Relaxed structures from a DFT study of Ta at the coincidence interface of Mo(110) with TiN(001)

They can include metastable forms and reference structures, such as a clean host or a free molecule. Learned potentials proposed many of the starting structures, and made any amorphous part.

A slab (Mo69N40TaTi40), relaxed in r2SCAN with the first 32 atoms held:
150
Lattice="8.1857 0 0 1.819 10.29 0 0 0 33.25" pbc="T T F"
N 4.089 0.005 12.863
N 6.086 2.062 12.922
N 3.911 8.238 12.922
N 8.182 0.005 13.041
Ti 6.168 0.064 13.035
Ti 4.034 2.011 12.991
Ti 6.02 4.098 13.034
Ti 3.977 6.202 13.034
Ti 5.963 8.289 12.991
Ti 3.829 10.236 13.035
N 2.019 2.01 13.082
Ti 8.172 2.113 13.133
N 4.009 4.092 13.115
N 8.086 4.113 13.121
Ti 1.993 4.152 13.093
Ti 8.005 6.148 13.093
N 1.911 6.187 13.121
N 5.988 6.208 13.115
Ti 1.825 8.187 13.133
N 7.979 8.29 13.082
Mo 4.084 3.924 15.32
Mo 5.913 6.376 15.32
Mo 2.296 1.404 15.428
Mo 7.701 8.896 15.428
Mo 7.676 1.217 15.636
Mo 5.024 1.285 15.592
Mo 6.889 3.854 15.612
Mo 3.108 6.446 15.612
Mo 4.973 9.015 15.592
Mo 2.321 9.083 15.636
Mo 1.295 3.851 15.683
Mo 8.702 6.449 15.683
N 2.042 0.005 6.499
N 6.136 0.005 6.499
N 4.043 2.067 6.505
N 8.138 2.067 6.509
N 1.952 4.123 6.532
N 6.045 4.124 6.524
N 3.952 6.176 6.524
N 8.045 6.177 6.532
N 1.859 8.233 6.509
N 5.954 8.233 6.505
Ti 4.089 0.005 6.67
Ti 8.182 0.005 6.69
Ti 1.997 2.068 6.703
Ti 6.091 2.069 6.686
Ti 3.998 4.125 6.713
Ti 8.091 4.125 6.714
Ti 1.906 6.175 6.714
Ti 5.999 6.176 6.713
Ti 3.906 8.231 6.686
Ti 8 8.232 6.703
Ti 2.038 0.005 8.713
N 4.089 0.005 8.677
Ti 6.14 0.006 8.714
N 8.182 0.005 8.716
N 1.997 2.065 8.735
Ti 4.042 2.066 8.722
N 6.092 2.065 8.701
Ti 8.14 2.064 8.722
Ti 1.952 4.121 8.746
Ti 6.044 4.125 8.739
N 8.092 4.122 8.747
N 1.906 6.178 8.747
Ti 3.953 6.175 8.739
Ti 8.045 6.179 8.746
Ti 1.857 8.236 8.722
N 3.905 8.235 8.701
Ti 5.955 8.234 8.722
N 8.001 8.235 8.735
N 3.998 4.122 8.752
N 6 6.178 8.752
Ti 4.089 0.005 10.83
Ti 6.102 2.06 10.843
Ti 3.895 8.24 10.843
N 2.038 0.005 10.872
N 6.14 0.005 10.872
Ti 8.182 0.005 10.861
Ti 1.989 2.057 10.879
N 4.042 2.064 10.872
N 8.141 2.062 10.905
N 1.951 4.12 10.932
Ti 3.994 4.117 10.909
N 6.046 4.125 10.903
Ti 8.098 4.113 10.885
Ti 1.9 6.187 10.885
N 3.951 6.176 10.903
Ti 6.003 6.183 10.909
N 8.047 6.18 10.932
N 1.856 8.238 10.904
N 5.956 8.236 10.872
Ti 8.008 8.243 10.879
Mo 4.09 0.004 17.676
Mo 3.175 2.599 17.726
Mo 5.879 2.579 17.711
Mo 4.998 5.149 17.711
Mo 4.119 7.72 17.711
Mo 6.82 7.7 17.727
Mo 1.366 0.043 17.778
Mo 0.459 2.551 17.788
Mo 2.303 5.143 17.768
Mo 7.693 5.156 17.767
Mo 9.536 7.748 17.789
Mo 8.63 10.254 17.777
Mo 2.294 1.28 19.973
Mo 4.993 1.292 19.975
Mo 7.706 1.288 19.987
Mo 1.355 3.856 19.977
Mo 4.101 3.859 19.972
Mo 6.817 3.864 19.974
Mo 3.178 6.434 19.973
Mo 5.894 6.44 19.972
Mo 8.639 6.443 19.976
Mo 2.29 9.008 19.985
Mo 5.001 9.004 19.979
Mo 7.703 9.016 19.979
Mo 1.354 0.008 22.209
Mo 4.093 0.006 22.248
Mo 6.826 0.002 22.208
Mo 0.463 2.576 22.197
Mo 3.171 2.581 22.207
Mo 5.887 2.556 22.21
Mo 7.715 5.139 22.186
Mo 2.273 5.162 22.181
Mo 4.994 5.15 22.19
Mo 4.114 7.741 22.215
Mo 6.82 7.716 22.209
Mo 9.535 7.721 22.202
Mo 2.28 1.27 24.442
Mo 7.695 1.317 24.432
Mo 4.089 3.849 24.406
Mo 1.326 3.879 24.43
Mo 6.817 3.871 24.372
Mo 3.173 6.425 24.386
Mo 8.653 6.441 24.421
Mo 2.308 8.988 24.43
Mo 7.72 9.032 24.448
Mo 4.987 1.302 24.469
Mo 5.892 6.437 24.46
Mo 5 8.982 24.471
Mo 3.079 2.58 26.481
Mo 8.616 2.622 26.509
Mo 1.383 7.674 26.524
Mo 6.947 7.825 26.513
Mo 1.19 0.086 26.565
Mo 2.383 5.107 26.555
Mo 8.867 10.217 26.591
Mo 5.408 3.995 26.712
Ta 7.686 5.255 26.672
Mo 4.63 6.318 26.752

A slab (Mo69N40TaTi40), relaxed in r2SCAN with the first 32 atoms held:
150
Lattice="8.1857 0 0 1.819 10.29 0 0 0 33.25" pbc="T T F"
N 4.089 0.005 12.863
N 6.086 2.062 12.922
N 3.911 8.238 12.922
N 8.182 0.005 13.041
Ti 6.168 0.064 13.035
Ti 4.034 2.011 12.991
Ti 6.02 4.098 13.034
Ti 3.977 6.202 13.034
Ti 5.963 8.289 12.991
Ti 3.829 10.236 13.035
N 2.019 2.01 13.082
Ti 8.172 2.113 13.133
N 4.009 4.092 13.115
N 8.086 4.113 13.121
Ti 1.993 4.152 13.093
Ti 8.005 6.148 13.093
N 1.911 6.187 13.121
N 5.988 6.208 13.115
Ti 1.825 8.187 13.133
N 7.979 8.29 13.082
Mo 4.084 3.924 15.32
Mo 5.913 6.376 15.32
Mo 2.296 1.404 15.428
Mo 7.701 8.896 15.428
Mo 7.676 1.217 15.636
Mo 5.024 1.285 15.592
Mo 6.889 3.854 15.612
Mo 3.108 6.446 15.612
Mo 4.973 9.015 15.592
Mo 2.321 9.083 15.636
Mo 1.295 3.851 15.683
Mo 8.702 6.449 15.683
N 2.042 0.005 6.499
N 6.136 0.005 6.499
N 4.044 2.067 6.505
N 8.138 2.067 6.509
N 1.952 4.123 6.532
N 6.045 4.124 6.524
N 3.952 6.176 6.524
N 8.045 6.177 6.532
N 1.859 8.233 6.509
N 5.954 8.233 6.505
Ti 4.089 0.005 6.669
Ti 8.182 0.005 6.69
Ti 1.997 2.068 6.703
Ti 6.091 2.07 6.686
Ti 3.998 4.125 6.712
Ti 8.091 4.125 6.714
Ti 1.906 6.175 6.714
Ti 5.999 6.175 6.713
Ti 3.906 8.231 6.686
Ti 8 8.232 6.703
Ti 2.038 0.005 8.713
N 4.089 0.005 8.677
Ti 6.14 0.005 8.713
N 8.182 0.005 8.716
N 1.997 2.065 8.736
Ti 4.042 2.066 8.723
N 6.092 2.065 8.701
Ti 8.14 2.064 8.722
Ti 1.952 4.121 8.746
Ti 6.044 4.125 8.739
N 8.092 4.122 8.747
N 1.906 6.178 8.747
Ti 3.953 6.175 8.739
Ti 8.045 6.179 8.746
Ti 1.857 8.236 8.722
N 3.906 8.235 8.701
Ti 5.955 8.234 8.722
N 8.001 8.235 8.735
N 3.998 4.122 8.752
N 6 6.178 8.752
Ti 4.089 0.005 10.831
Ti 6.102 2.06 10.843
Ti 3.895 8.24 10.843
N 2.038 0.005 10.872
N 6.14 0.005 10.872
Ti 8.182 0.005 10.861
Ti 1.989 2.057 10.88
N 4.042 2.064 10.872
N 8.141 2.062 10.905
N 1.951 4.12 10.932
Ti 3.994 4.117 10.91
N 6.047 4.125 10.903
Ti 8.098 4.114 10.886
Ti 1.9 6.186 10.885
N 3.951 6.176 10.903
Ti 6.003 6.183 10.908
N 8.047 6.18 10.932
N 1.856 8.238 10.904
N 5.956 8.236 10.872
Ti 8.008 8.243 10.879
Mo 4.088 0.007 17.672
Mo 3.175 2.605 17.731
Mo 5.88 2.584 17.71
Mo 4.999 5.152 17.711
Mo 4.116 7.72 17.714
Mo 6.819 7.698 17.725
Mo 1.365 0.047 17.775
Mo 0.456 2.551 17.785
Mo 2.3 5.143 17.77
Mo 7.697 5.158 17.771
Mo 9.538 7.75 17.788
Mo 8.628 10.255 17.779
Mo 2.288 1.288 19.972
Mo 4.992 1.294 19.98
Mo 7.708 1.296 19.985
Mo 1.353 3.867 19.986
Mo 4.101 3.857 19.973
Mo 6.812 3.863 19.974
Mo 3.18 6.433 19.967
Mo 5.898 6.439 19.973
Mo 8.633 6.442 19.977
Mo 2.285 9.005 19.982
Mo 4.998 9.007 19.972
Mo 7.704 9.018 19.967
Mo 1.361 0.013 22.207
Mo 4.097 0.019 22.23
Mo 6.824 -0.001 22.201
Mo 3.168 2.588 22.202
Mo 5.893 2.562 22.229
Mo 8.633 2.573 22.207
Mo 4.991 5.147 22.196
Mo 7.71 5.136 22.202
Mo 2.27 5.153 22.189
Mo 4.101 7.738 22.201
Mo 6.816 7.726 22.21
Mo 9.539 7.722 22.195
Mo 2.275 1.274 24.436
Mo 4.994 1.287 24.414
Mo 7.706 1.298 24.439
Mo 4.09 3.846 24.427
Mo 1.342 3.867 24.401
Mo 3.195 6.435 24.441
Mo 5.91 6.439 24.426
Mo 8.637 6.436 24.426
Mo 2.275 9.003 24.398
Mo 7.705 9.026 24.445
Mo 6.801 3.859 24.459
Mo 5.001 9.02 24.461
Mo 7.787 5.208 26.511
Mo 4.055 7.696 26.52
Mo 6.789 7.662 26.526
Mo 1.255 0.018 26.559
Mo 0.542 2.567 26.573
Mo 2.943 2.724 26.601
Mo 2.298 5.116 26.581
Ta 5.018 5.135 26.599
Mo 9.505 7.78 26.571
Mo 8.839 10.156 26.583

A slab (Mo70N40TaTi40), relaxed in r2SCAN with the first 32 atoms held:
151
Lattice="8.1857 0 0 1.819 10.29 0 0 0 33.25" pbc="T T F"
N 4.089 0.005 12.863
N 6.086 2.062 12.922
N 3.911 8.238 12.922
N 8.182 0.005 13.041
Ti 6.168 0.064 13.035
Ti 4.034 2.011 12.991
Ti 6.02 4.098 13.034
Ti 3.977 6.202 13.034
Ti 5.963 8.289 12.991
Ti 3.829 10.236 13.035
N 2.019 2.01 13.082
Ti 8.172 2.113 13.133
N 4.009 4.092 13.115
N 8.086 4.113 13.121
Ti 1.993 4.152 13.093
Ti 8.005 6.148 13.093
N 1.911 6.187 13.121
N 5.988 6.208 13.115
Ti 1.825 8.187 13.133
N 7.979 8.29 13.082
Mo 4.084 3.924 15.32
Mo 5.913 6.376 15.32
Mo 2.296 1.404 15.428
Mo 7.701 8.896 15.428
Mo 7.676 1.217 15.636
Mo 5.024 1.285 15.592
Mo 6.889 3.854 15.612
Mo 3.108 6.446 15.612
Mo 4.973 9.015 15.592
Mo 2.321 9.083 15.636
Mo 1.295 3.851 15.683
Mo 8.702 6.449 15.683
Ta 3.03 1.043 4.574
N 4.053 2.101 5.823
N 3.848 10.271 5.851
N 8.107 2.082 6.54
N 6.036 4.127 6.532
N 3.953 6.171 6.517
N 8.046 6.176 6.544
N 1.872 8.225 6.515
N 5.982 8.211 6.534
N 7.989 10.276 6.52
Ti 1.923 2.139 6.62
Ti 6.092 2.076 6.645
N 1.926 4.141 6.564
Ti 3.903 8.219 6.641
Ti 5.991 10.216 6.586
Ti 4.001 4.124 6.666
Ti 8.065 4.141 6.726
Ti 1.906 6.175 6.724
Ti 6.001 6.172 6.72
Ti 8.031 8.214 6.714
Ti 1.818 10.286 6.651
N 0.004 0.008 8.699
N 4.091 0.013 8.678
Ti 6.131 0.017 8.704
N 1.993 2.061 8.737
N 6.083 2.06 8.685
Ti 8.145 2.051 8.717
Ti 1.968 4.098 8.747
N 3.994 4.117 8.735
Ti 6.021 4.103 8.735
N 8.086 4.118 8.747
N 1.905 6.178 8.747
Ti 3.954 6.176 8.731
N 6.001 6.176 8.749
N 3.91 8.242 8.684
N 8.007 8.239 8.736
Ti 1.882 8.255 8.717
Ti 5.941 8.259 8.718
Ti 2.06 0.022 8.781
Ti 4.022 2.049 8.797
Ti 8.045 6.179 8.765
Ti 6.11 2.061 10.836
Ti 3.896 8.234 10.835
Ti 5.918 10.285 10.828
N 2.038 0.004 10.861
N 6.144 0.003 10.873
Ti 8.178 0.001 10.855
Ti 1.981 2.063 10.886
N 4.042 2.063 10.865
N 8.14 2.062 10.908
N 1.949 4.123 10.935
Ti 3.995 4.121 10.898
N 6.047 4.126 10.903
Ti 8.095 4.117 10.881
Ti 1.899 6.186 10.883
N 3.952 6.175 10.9
Ti 6.005 6.182 10.907
N 8.047 6.179 10.937
N 1.857 8.236 10.903
N 5.959 8.231 10.873
Ti 8.012 8.239 10.876
Mo 4.089 0.005 17.675
Mo 3.177 2.6 17.728
Mo 5.879 2.579 17.711
Mo 4.999 5.15 17.711
Mo 4.118 7.721 17.711
Mo 6.821 7.701 17.727
Mo 1.367 0.045 17.778
Mo 0.46 2.552 17.788
Mo 2.304 5.143 17.767
Mo 7.694 5.157 17.767
Mo 9.538 7.749 17.789
Mo 8.631 10.255 17.778
Mo 2.295 1.281 19.976
Mo 4.995 1.294 19.978
Mo 7.707 1.29 19.986
Mo 1.357 3.857 19.975
Mo 4.102 3.859 19.971
Mo 6.817 3.865 19.973
Mo 3.181 6.435 19.973
Mo 5.896 6.441 19.971
Mo 8.641 6.444 19.975
Mo 2.291 9.01 19.986
Mo 5.003 9.006 19.978
Mo 7.703 9.02 19.976
Mo 1.356 0.01 22.208
Mo 4.09 0.005 22.249
Mo 6.824 0 22.208
Mo 0.463 2.577 22.198
Mo 3.175 2.584 22.209
Mo 5.884 2.556 22.21
Mo 7.72 5.139 22.184
Mo 2.279 5.161 22.183
Mo 4.999 5.15 22.194
Mo 4.114 7.744 22.21
Mo 6.823 7.716 22.209
Mo 9.536 7.723 22.198
Mo 2.283 1.272 24.447
Mo 7.692 1.314 24.427
Mo 1.34 3.866 24.418
Mo 4.106 3.855 24.435
Mo 6.825 3.876 24.381
Mo 3.173 6.424 24.383
Mo 5.892 6.445 24.436
Mo 8.659 6.434 24.418
Mo 2.305 8.987 24.427
Mo 7.715 9.028 24.447
Mo 4.992 1.313 24.472
Mo 5.006 8.987 24.472
Mo 3.043 2.578 26.508
Mo 8.608 2.615 26.514
Mo 1.387 7.685 26.514
Mo 6.956 7.722 26.509
Mo 1.165 0.108 26.576
Mo 2.332 5.088 26.558
Mo 7.665 5.209 26.558
Mo 8.832 10.191 26.576
Mo 5.41 4.014 26.749
Mo 4.59 6.284 26.747

A slab (Mo69N40TaTi40), relaxed in r2SCAN with the first 32 atoms held:
150
Lattice="8.1857 0 0 1.819 10.29 0 0 0 33.25" pbc="T T F"
N 4.089 0.005 12.863
N 6.086 2.062 12.922
N 3.911 8.238 12.922
N 8.182 0.005 13.041
Ti 6.168 0.064 13.035
Ti 4.034 2.011 12.991
Ti 6.02 4.098 13.034
Ti 3.977 6.202 13.034
Ti 5.963 8.289 12.991
Ti 3.829 10.236 13.035
N 2.019 2.01 13.082
Ti 8.172 2.113 13.133
N 4.009 4.092 13.115
N 8.086 4.113 13.121
Ti 1.993 4.152 13.093
Ti 8.005 6.148 13.093
N 1.911 6.187 13.121
N 5.988 6.208 13.115
Ti 1.825 8.187 13.133
N 7.979 8.29 13.082
Mo 4.084 3.924 15.32
Mo 5.913 6.376 15.32
Mo 2.296 1.404 15.428
Mo 7.701 8.896 15.428
Mo 7.676 1.217 15.636
Mo 5.024 1.285 15.592
Mo 6.889 3.854 15.612
Mo 3.108 6.446 15.612
Mo 4.973 9.015 15.592
Mo 2.321 9.083 15.636
Mo 1.295 3.851 15.683
Mo 8.702 6.449 15.683
N 2.042 0.005 6.499
N 6.136 0.005 6.499
N 4.043 2.067 6.505
N 8.138 2.067 6.509
N 1.952 4.123 6.532
N 6.045 4.124 6.524
N 3.952 6.176 6.524
N 8.045 6.177 6.532
N 1.859 8.233 6.509
N 5.954 8.233 6.505
Ti 4.089 0.005 6.67
Ti 8.182 0.005 6.69
Ti 1.997 2.068 6.703
Ti 6.091 2.069 6.686
Ti 3.998 4.124 6.713
Ti 8.091 4.125 6.714
Ti 1.906 6.175 6.714
Ti 5.999 6.176 6.713
Ti 3.906 8.231 6.686
Ti 8 8.232 6.703
Ti 2.038 0.004 8.714
N 4.089 0.005 8.677
Ti 6.14 0.005 8.714
N 8.182 0.005 8.716
N 1.997 2.065 8.735
Ti 4.042 2.066 8.723
N 6.092 2.065 8.701
Ti 8.14 2.064 8.722
Ti 1.952 4.121 8.747
Ti 6.044 4.125 8.739
N 8.092 4.122 8.747
N 1.906 6.178 8.747
Ti 3.953 6.175 8.739
Ti 8.045 6.179 8.747
Ti 1.857 8.236 8.722
N 3.905 8.235 8.701
Ti 5.955 8.234 8.723
N 8.001 8.235 8.735
N 3.998 4.122 8.752
N 6 6.178 8.752
Ti 4.089 0.005 10.83
Ti 6.102 2.06 10.843
Ti 3.895 8.24 10.843
N 2.038 0.005 10.872
N 6.14 0.005 10.872
Ti 8.182 0.005 10.861
Ti 1.989 2.057 10.879
N 4.042 2.064 10.872
N 8.141 2.062 10.905
N 1.95 4.12 10.932
Ti 3.994 4.117 10.909
N 6.047 4.125 10.903
Ti 8.098 4.113 10.885
Ti 1.9 6.187 10.885
N 3.951 6.176 10.903
Ti 6.003 6.183 10.909
N 8.047 6.18 10.932
N 1.856 8.238 10.905
N 5.956 8.236 10.872
Ti 8.008 8.243 10.88
Mo 4.087 0.006 17.675
Mo 3.175 2.601 17.727
Mo 5.877 2.58 17.71
Mo 4.997 5.151 17.711
Mo 4.115 7.721 17.713
Mo 6.819 7.702 17.727
Mo 1.366 0.048 17.776
Mo 0.458 2.553 17.79
Mo 2.301 5.143 17.767
Mo 7.692 5.158 17.767
Mo 9.536 7.751 17.79
Mo 8.629 10.256 17.779
Mo 2.289 1.28 19.977
Mo 4.991 1.294 19.979
Mo 7.703 1.289 19.988
Mo 1.354 3.857 19.975
Mo 4.099 3.859 19.972
Mo 6.813 3.865 19.975
Mo 3.177 6.433 19.972
Mo 5.89 6.441 19.971
Mo 8.635 6.442 19.974
Mo 2.285 9.008 19.989
Mo 4.996 9.007 19.979
Mo 7.695 9.02 19.977
Mo 1.352 0.012 22.214
Mo 6.816 0 22.212
Mo 3.172 2.584 22.208
Mo 5.877 2.552 22.213
Mo 8.639 2.573 22.2
Mo 4.991 5.146 22.192
Mo 7.706 5.132 22.175
Mo 2.277 5.16 22.186
Mo 4.108 7.746 22.209
Mo 6.81 7.716 22.208
Mo 9.538 7.733 22.184
Mo 4.081 0.007 22.255
Mo 7.68 1.307 24.435
Mo 1.338 3.835 24.421
Mo 4.097 3.848 24.44
Mo 6.809 3.862 24.394
Mo 3.189 6.424 24.389
Mo 5.857 6.443 24.445
Ta 8.639 6.432 24.419
Mo 2.302 8.987 24.439
Mo 2.27 1.279 24.451
Mo 4.981 1.308 24.472
Mo 4.995 8.982 24.488
Mo 7.704 9.034 24.464
Mo 3.041 2.572 26.518
Mo 8.586 2.61 26.525
Mo 6.944 7.72 26.528
Mo 1.168 0.133 26.586
Mo 2.317 5.086 26.562
Mo 7.644 5.186 26.592
Mo 1.385 7.714 26.563
Mo 8.826 10.166 26.601
Mo 5.376 4.028 26.775
Mo 4.568 6.284 26.782

A slab (Mo69N40TaTi40), relaxed in r2SCAN with the first 32 atoms held:
150
Lattice="8.1857 0 0 1.819 10.29 0 0 0 33.25" pbc="T T F"
N 4.089 0.005 12.863
N 6.086 2.062 12.922
N 3.911 8.238 12.922
N 8.182 0.005 13.041
Ti 6.168 0.064 13.035
Ti 4.034 2.011 12.991
Ti 6.02 4.098 13.034
Ti 3.977 6.202 13.034
Ti 5.963 8.289 12.991
Ti 3.829 10.236 13.035
N 2.019 2.01 13.082
Ti 8.172 2.113 13.133
N 4.009 4.092 13.115
N 8.086 4.113 13.121
Ti 1.993 4.152 13.093
Ti 8.005 6.148 13.093
N 1.911 6.187 13.121
N 5.988 6.208 13.115
Ti 1.825 8.187 13.133
N 7.979 8.29 13.082
Mo 4.084 3.924 15.32
Mo 5.913 6.376 15.32
Mo 2.296 1.404 15.428
Mo 7.701 8.896 15.428
Mo 7.676 1.217 15.636
Mo 5.024 1.285 15.592
Mo 6.889 3.854 15.612
Mo 3.108 6.446 15.612
Mo 4.973 9.015 15.592
Mo 2.321 9.083 15.636
Mo 1.295 3.851 15.683
Mo 8.702 6.449 15.683
N 2.042 0.005 6.499
N 6.136 0.005 6.499
N 4.043 2.067 6.505
N 8.138 2.067 6.509
N 1.952 4.123 6.532
N 6.045 4.124 6.524
N 3.952 6.176 6.524
N 8.045 6.177 6.532
N 1.859 8.233 6.509
N 5.954 8.233 6.505
Ti 4.089 0.005 6.67
Ti 8.182 0.005 6.69
Ti 1.997 2.068 6.703
Ti 6.091 2.07 6.686
Ti 3.998 4.125 6.713
Ti 8.091 4.125 6.714
Ti 1.906 6.175 6.714
Ti 5.999 6.175 6.713
Ti 3.906 8.23 6.686
Ti 8 8.232 6.703
Ti 2.038 0.005 8.714
N 4.089 0.005 8.677
Ti 6.14 0.005 8.714
N 8.182 0.005 8.716
N 1.997 2.065 8.735
Ti 4.042 2.066 8.722
N 6.092 2.065 8.701
Ti 8.14 2.064 8.722
Ti 1.952 4.121 8.746
Ti 6.044 4.125 8.739
N 8.092 4.122 8.747
N 1.906 6.178 8.747
Ti 3.953 6.175 8.739
Ti 8.045 6.179 8.746
Ti 1.857 8.236 8.722
N 3.905 8.235 8.701
Ti 5.955 8.234 8.722
N 8.001 8.235 8.735
N 3.998 4.122 8.752
N 6 6.178 8.752
Ti 4.089 0.005 10.83
Ti 6.102 2.06 10.843
Ti 3.895 8.24 10.843
N 2.038 0.005 10.872
N 6.14 0.005 10.872
Ti 8.182 0.005 10.861
Ti 1.989 2.057 10.88
N 4.042 2.064 10.872
N 8.141 2.062 10.905
N 1.951 4.12 10.932
Ti 3.994 4.117 10.908
N 6.047 4.125 10.903
Ti 8.098 4.113 10.885
Ti 1.9 6.187 10.885
N 3.951 6.176 10.903
Ti 6.003 6.183 10.909
N 8.047 6.18 10.932
N 1.856 8.238 10.904
N 5.956 8.236 10.872
Ti 8.008 8.243 10.879
Mo 4.088 0.003 17.676
Mo 3.177 2.6 17.724
Mo 5.878 2.58 17.711
Mo 5 5.15 17.71
Mo 4.116 7.719 17.71
Mo 6.821 7.701 17.728
Mo 1.368 0.043 17.78
Mo 0.459 2.551 17.788
Mo 2.303 5.144 17.768
Mo 7.694 5.157 17.765
Mo 9.537 7.749 17.789
Mo 8.63 10.255 17.777
Mo 2.292 1.279 19.973
Mo 4.993 1.294 19.976
Mo 7.707 1.289 19.983
Mo 1.358 3.857 19.974
Mo 4.097 3.861 19.97
Mo 6.816 3.865 19.974
Mo 3.183 6.436 19.973
Mo 5.893 6.44 19.972
Mo 8.642 6.442 19.978
Mo 2.29 9.009 19.989
Mo 5.004 9.005 19.982
Mo 7.702 9.015 19.978
Mo 1.353 0.008 22.208
Mo 4.075 0.002 22.243
Mo 6.816 -0.001 22.199
Mo 0.466 2.573 22.195
Mo 3.178 2.581 22.206
Mo 5.879 2.563 22.194
Mo 7.723 5.14 22.182
Mo 2.28 5.162 22.192
Mo 5.002 5.155 22.198
Mo 4.111 7.747 22.229
Mo 6.829 7.71 22.214
Mo 9.544 7.719 22.203
Mo 7.692 1.323 24.387
Mo 1.353 3.864 24.412
Mo 4.103 3.861 24.433
Mo 6.839 3.877 24.372
Mo 3.182 6.423 24.401
Mo 5.895 6.433 24.445
Mo 8.669 6.424 24.427
Mo 7.706 9.014 24.417
Mo 2.272 1.264 24.457
Mo 4.999 1.32 24.481
Mo 2.275 9.009 24.466
Mo 5 8.982 24.455
Ta 6.784 0.038 26.546
Mo 3.08 2.548 26.494
Mo 8.635 2.575 26.541
Mo 1.369 7.686 26.522
Mo 7.011 7.663 26.549
Mo 1.126 0.159 26.591
Mo 2.338 5.08 26.561
Mo 7.682 5.175 26.569
Mo 5.47 3.9 26.736
Mo 4.644 6.173 26.761

A slab (Mo69N40TaTi40), relaxed in r2SCAN with the first 32 atoms held:
150
Lattice="8.1857 0 0 1.819 10.29 0 0 0 33.25" pbc="T T F"
N 4.089 0.005 12.863
N 6.086 2.062 12.922
N 3.911 8.238 12.922
N 8.182 0.005 13.041
Ti 6.168 0.064 13.035
Ti 4.034 2.011 12.991
Ti 6.02 4.098 13.034
Ti 3.977 6.202 13.034
Ti 5.963 8.289 12.991
Ti 3.829 10.236 13.035
N 2.019 2.01 13.082
Ti 8.172 2.113 13.133
N 4.009 4.092 13.115
N 8.086 4.113 13.121
Ti 1.993 4.152 13.093
Ti 8.005 6.148 13.093
N 1.911 6.187 13.121
N 5.988 6.208 13.115
Ti 1.825 8.187 13.133
N 7.979 8.29 13.082
Mo 4.084 3.924 15.32
Mo 5.913 6.376 15.32
Mo 2.296 1.404 15.428
Mo 7.701 8.896 15.428
Mo 7.676 1.217 15.636
Mo 5.024 1.285 15.592
Mo 6.889 3.854 15.612
Mo 3.108 6.446 15.612
Mo 4.973 9.015 15.592
Mo 2.321 9.083 15.636
Mo 1.295 3.851 15.683
Mo 8.702 6.449 15.683
N 2.042 0.005 6.499
N 6.136 0.005 6.499
N 4.043 2.067 6.505
N 8.138 2.067 6.509
N 1.952 4.123 6.532
N 6.045 4.124 6.524
N 3.952 6.176 6.524
N 8.045 6.177 6.532
N 1.859 8.233 6.509
N 5.954 8.233 6.505
Ti 4.089 0.005 6.67
Ti 8.182 0.005 6.69
Ti 1.997 2.068 6.703
Ti 6.091 2.069 6.686
Ti 3.998 4.125 6.713
Ti 8.091 4.125 6.714
Ti 1.906 6.175 6.714
Ti 5.999 6.176 6.713
Ti 3.906 8.23 6.685
Ti 8 8.232 6.703
Ti 2.038 0.004 8.714
N 4.089 0.005 8.677
Ti 6.14 0.005 8.714
N 8.182 0.005 8.716
N 1.997 2.065 8.735
Ti 4.042 2.066 8.722
N 6.092 2.065 8.701
Ti 8.14 2.064 8.722
Ti 1.952 4.121 8.746
Ti 6.044 4.125 8.739
N 8.092 4.122 8.747
N 1.906 6.178 8.747
Ti 3.953 6.175 8.739
Ti 8.045 6.179 8.746
Ti 1.857 8.236 8.722
N 3.905 8.235 8.701
Ti 5.955 8.234 8.722
N 8.001 8.235 8.735
N 3.998 4.122 8.751
N 6 6.178 8.752
Ti 4.089 0.005 10.83
Ti 6.102 2.06 10.843
Ti 3.895 8.24 10.843
N 2.038 0.005 10.872
N 6.14 0.005 10.872
Ti 8.182 0.005 10.861
Ti 1.989 2.057 10.879
N 4.042 2.064 10.872
N 8.141 2.062 10.905
N 1.95 4.12 10.932
Ti 3.994 4.117 10.908
N 6.047 4.125 10.903
Ti 8.098 4.114 10.885
Ti 1.9 6.187 10.885
N 3.951 6.176 10.903
Ti 6.003 6.183 10.909
N 8.047 6.18 10.932
N 1.856 8.238 10.904
N 5.956 8.236 10.872
Ti 8.008 8.243 10.879
Mo 4.089 0.005 17.677
Mo 3.176 2.601 17.725
Mo 5.879 2.579 17.711
Mo 4.999 5.151 17.71
Mo 4.118 7.721 17.712
Mo 6.821 7.702 17.728
Mo 1.368 0.045 17.78
Mo 0.459 2.551 17.788
Mo 2.304 5.145 17.768
Mo 7.693 5.157 17.766
Mo 9.538 7.749 17.79
Mo 8.631 10.255 17.778
Mo 2.293 1.28 19.976
Mo 4.992 1.294 19.977
Mo 7.705 1.29 19.984
Mo 1.357 3.858 19.976
Mo 4.1 3.861 19.97
Mo 6.817 3.866 19.973
Mo 3.183 6.436 19.973
Mo 5.897 6.441 19.973
Mo 8.642 6.445 19.978
Mo 2.291 9.01 19.986
Mo 5.004 9.005 19.979
Mo 7.703 9.019 19.979
Mo 1.361 0.018 22.203
Mo 4.088 0.005 22.249
Mo 6.82 0.001 22.207
Mo 0.462 2.58 22.197
Mo 3.178 2.587 22.209
Mo 5.883 2.561 22.204
Mo 7.718 5.139 22.186
Mo 2.278 5.161 22.185
Mo 5.002 5.151 22.192
Mo 4.118 7.741 22.219
Mo 6.824 7.712 22.211
Mo 9.534 7.717 22.195
Mo 7.682 1.331 24.43
Mo 1.338 3.864 24.42
Mo 4.1 3.857 24.425
Mo 6.827 3.872 24.375
Mo 3.183 6.398 24.399
Mo 8.658 6.429 24.426
Mo 2.281 1.28 24.455
Mo 4.993 1.323 24.487
Mo 5.89 6.437 24.45
Ta 2.304 9.003 24.454
Mo 5.047 8.993 24.466
Mo 7.705 9.024 24.458
Mo 3.071 2.558 26.49
Mo 8.589 2.611 26.539
Mo 2.334 5.083 26.56
Mo 7.668 5.202 26.576
Mo 6.992 7.694 26.559
Mo 9.525 7.676 26.569
Mo 8.776 10.222 26.574
Mo 1.125 0.207 26.65
Mo 5.428 3.987 26.739
Mo 4.61 6.255 26.767
